Relaxed structures from a DFT study of Te on Ru's site at the coherent twin boundary on (111) in Ru (Fm-3m)

They can include metastable forms and reference structures, such as a clean host or a free molecule. Learned potentials proposed many of the starting structures, and made any amorphous part.

A guest at one site (Ru191Te), relaxed in r2SCAN:
192
Lattice="8.0305 -4.6364 0 0 9.2729 0 0 0 34.8831" pbc="T T T"
Ru 4.015 -2.318 0.041
Ru 6.648 -2.242 0.041
Te 0 0 0.041
Ru 2.764 0 0.041
Ru 5.354 0 0.041
Ru 6.648 2.242 0.041
Ru 4.015 2.318 0.041
Ru 1.382 2.394 0.041
Ru 0 4.636 0.041
Ru 2.677 4.636 0.041
Ru 5.266 4.636 0.041
Ru 1.382 6.879 0.041
Ru 5.367 -3.098 2.227
Ru 4.01 -0.781 2.243
Ru 6.702 -0.773 2.243
Ru 2.664 1.538 2.227
Ru 5.349 1.554 2.243
Ru 1.328 3.863 2.243
Ru 4.02 3.855 2.243
Ru 0 6.197 2.227
Ru 2.682 6.191 2.243
Ru 1.385 -0.8 2.315
Ru 0 1.6 2.315
Ru 6.645 3.837 2.315
Ru 6.697 -3.866 4.42
Ru 2.681 -1.548 4.395
Ru 5.353 -1.538 4.418
Ru 1.334 0.77 4.42
Ru 4.022 0.77 4.418
Ru 6.686 0.769 4.418
Ru 0 3.095 4.395
Ru 2.677 3.098 4.418
Ru 5.35 3.089 4.395
Ru 1.344 5.405 4.418
Ru 4.009 5.406 4.418
Ru 0 7.733 4.42
Ru 4.023 -2.323 6.642
Ru 6.689 -2.317 6.643
Ru 0 0 6.639
Ru 2.68 0.002 6.643
Ru 5.354 0 6.625
Ru 1.342 2.32 6.643
Ru 4.007 2.314 6.642
Ru 6.693 2.314 6.643
Ru 0 4.645 6.642
Ru 2.677 4.636 6.625
Ru 5.351 4.639 6.643
Ru 1.338 6.951 6.643
Ru 5.354 -3.091 8.774
Ru 1.338 -0.773 8.775
Ru 4.016 -0.773 8.773
Ru 6.692 -0.772 8.773
Ru 0 1.546 8.775
Ru 2.677 1.545 8.774
Ru 5.353 1.545 8.773
Ru 1.339 3.865 8.773
Ru 4.014 3.864 8.773
Ru 6.692 3.864 8.775
Ru 0 6.182 8.774
Ru 2.677 6.181 8.773
Ru 4.013 -2.317 10.908
Ru 6.693 -2.317 10.908
Ru 0 0 10.91
Ru 2.677 -0.002 10.908
Ru 5.354 0 10.903
Ru 1.337 2.32 10.908
Ru 4.018 2.32 10.908
Ru 6.69 2.319 10.908
Ru 0 4.633 10.908
Ru 2.677 4.636 10.903
Ru 5.353 4.635 10.908
Ru 1.34 6.955 10.908
Ru 6.692 -3.863 13.131
Ru 2.676 -1.545 13.131
Ru 5.353 -1.546 13.132
Ru 1.339 0.773 13.131
Ru 4.015 0.774 13.132
Ru 6.693 0.772 13.132
Ru 0 3.09 13.131
Ru 2.678 3.09 13.132
Ru 5.354 3.091 13.131
Ru 1.337 5.409 13.132
Ru 4.016 5.41 13.132
Ru 0 7.727 13.131
Ru 5.353 -3.091 15.293
Ru 1.338 -0.773 15.295
Ru 4.016 -0.773 15.294
Ru 6.692 -0.772 15.294
Ru 0 1.545 15.295
Ru 2.677 1.546 15.293
Ru 5.353 1.545 15.294
Ru 1.339 3.864 15.294
Ru 4.015 3.864 15.294
Ru 6.692 3.864 15.295
Ru 0 6.182 15.293
Ru 2.677 6.181 15.294
Ru 4.015 -2.318 17.482
Ru 6.692 -2.318 17.482
Ru 0 0 17.482
Ru 2.677 0 17.482
Ru 5.354 0 17.482
Ru 1.338 2.318 17.482
Ru 4.015 2.318 17.482
Ru 6.692 2.318 17.482
Ru 0 4.636 17.482
Ru 2.677 4.636 17.482
Ru 5.354 4.636 17.482
Ru 1.338 6.955 17.482
Ru 6.692 -3.864 19.67
Ru 2.677 -1.546 19.672
Ru 5.353 -1.545 19.671
Ru 1.338 0.773 19.67
Ru 4.016 0.773 19.671
Ru 6.692 0.772 19.671
Ru 0 3.091 19.672
Ru 2.677 3.092 19.671
Ru 5.353 3.091 19.672
Ru 1.339 5.409 19.671
Ru 4.015 5.409 19.671
Ru 0 7.728 19.67
Ru 5.354 -3.091 21.834
Ru 1.339 -0.773 21.834
Ru 4.015 -0.774 21.833
Ru 6.693 -0.772 21.833
Ru 0 1.546 21.834
Ru 2.676 1.545 21.834
Ru 5.353 1.546 21.833
Ru 1.337 3.864 21.833
Ru 4.016 3.863 21.833
Ru 6.692 3.863 21.834
Ru 0 6.182 21.834
Ru 2.678 6.183 21.833
Ru 4.018 -2.32 24.056
Ru 6.69 -2.319 24.057
Ru 0 0 24.055
Ru 2.677 0.002 24.057
Ru 5.354 0 24.062
Ru 1.34 2.318 24.057
Ru 4.013 2.317 24.056
Ru 6.693 2.317 24.057
Ru 0 4.639 24.056
Ru 2.677 4.636 24.062
Ru 5.353 4.638 24.057
Ru 1.337 6.953 24.057
Ru 6.692 -3.864 26.19
Ru 2.677 -1.545 26.191
Ru 5.353 -1.545 26.191
Ru 1.338 0.773 26.19
Ru 4.016 0.773 26.191
Ru 6.692 0.772 26.191
Ru 0 3.091 26.191
Ru 2.677 3.092 26.191
Ru 5.354 3.091 26.191
Ru 1.339 5.408 26.191
Ru 4.014 5.409 26.191
Ru 0 7.727 26.19
Ru 4.007 -2.314 28.323
Ru 6.693 -2.314 28.322
Ru 0 0 28.326
Ru 2.68 -0.002 28.322
Ru 5.354 0 28.34
Ru 1.338 2.322 28.322
Ru 4.023 2.323 28.323
Ru 6.689 2.317 28.322
Ru 0 4.627 28.323
Ru 2.677 4.636 28.34
Ru 5.351 4.634 28.322
Ru 1.342 6.953 28.322
Ru 1.334 -0.77 30.545
Ru 4.022 -0.77 30.546
Ru 6.686 -0.769 30.546
Ru 0 1.54 30.545
Ru 5.353 1.538 30.546
Ru 1.344 3.868 30.546
Ru 4.009 3.867 30.546
Ru 6.697 3.866 30.545
Ru 2.677 6.175 30.546
Ru 5.35 -3.089 30.57
Ru 2.681 1.548 30.57
Ru 0 6.177 30.57
Ru 6.645 -3.837 32.65
Ru 5.349 -1.554 32.721
Ru 2.664 -1.538 32.737
Ru 1.385 0.8 32.65
Ru 4.01 0.781 32.721
Ru 6.702 0.773 32.721
Ru 0 3.076 32.737
Ru 2.682 3.082 32.721
Ru 5.367 3.098 32.737
Ru 1.328 5.409 32.721
Ru 4.02 5.418 32.721
Ru 0 7.673 32.65
